Relaxed crystal structures

Li3FeN2 (Ia-3), relaxed in r2SCAN:
{"group": "Ia-3", "cell": {"a": 9.51}, "sites": [["Li", "48e", 0.146, 0.3761, 0.1146], ["Fe", "16c", 0.1174, 0.1174, 0.1174], ["N", "8a", 0, 0, 0], ["N", "24d", 0.2244, 0, 0.25]]}

Li3FeN2 (Ia-3), relaxed in HSE06:
{"group": "Ia-3", "cell": {"a": 9.549}, "sites": [["Li", "48e", 0.1476, 0.3772, 0.1147], ["Fe", "16c", 0.1171, 0.1171, 0.1171], ["N", "8a", 0, 0, 0], ["N", "24d", 0.226, 0, 0.25]]}

Na3FeN2 (Ia-3), relaxed in r2SCAN:
{"group": "Ia-3", "cell": {"a": 10.669}, "sites": [["Na", "48e", 0.1597, 0.3668, 0.0992], ["Fe", "16c", 0.1073, 0.1073, 0.1073], ["N", "8a", 0, 0, 0], ["N", "24d", 0.1865, 0, 0.25]]}

Li3FeN2 (Pmma), relaxed in r2SCAN:
{"group": "Pmma", "cell": {"a": 6.668, "b": 3.327, "c": 4.805}, "sites": [["Li", "2e", 0.25, 0, 0.7091], ["Li", "4j", 0.0202, 0.5, 0.7483], ["Fe", "2e", 0.25, 0, 0.2146], ["N", "2a", 0, 0, 0], ["N", "2f", 0.25, 0.5, 0.4448]]}

Li3FeN2 (Pmna), relaxed in r2SCAN:
{"group": "Pmna", "cell": {"a": 9.467, "b": 4.824, "c": 4.804}, "sites": [["Fe", "4e", 0.1308, 0, 0], ["Li", "4e", 0.385, 0, 0], ["Li", "4f", 0.124, 0.5, 0], ["Li", "4f", 0.3733, 0.5, 0], ["N", "4h", 0, 0.2294, 0.2206], ["N", "4g", 0.25, 0.7778, 0.25]]}

Li3FeN2 (Ibam), relaxed in r2SCAN:
{"group": "Ibam", "cell": {"a": 4.761, "b": 9.449, "c": 4.608}, "sites": [["Li", "4a", 0, 0, 0.25], ["Li", "8g", 0, 0.2427, 0.25], ["Fe", "4b", 0.5, 0, 0.25], ["N", "8j", 0.2204, 0.3858, 0]]}

Li3FeN2 (Cmce), relaxed in r2SCAN:
{"group": "Cmce", "cell": {"a": 9.476, "b": 9.583, "c": 4.823}, "sites": [["Fe", "8d", 0.1308, 0, 0], ["Li", "8d", 0.385, 0, 0], ["Li", "16g", 0.126, 0.2596, -0.0392], ["N", "8f", 0, 0.1173, 0.2107], ["N", "8e", 0.25, 0.8895, 0.25]]}

Li3FeN2 (P-4m2), relaxed in r2SCAN:
{"group": "P-4m2", "cell": {"a": 3.358, "c": 4.797}, "sites": [["Li", "1a", 0, 0, 0], ["Li", "1b", 0.5, 0.5, 0], ["Li", "1c", 0.5, 0.5, 0.5], ["Fe", "1d", 0, 0, 0.5], ["N", "2g", 0, 0.5, 0.2765]]}
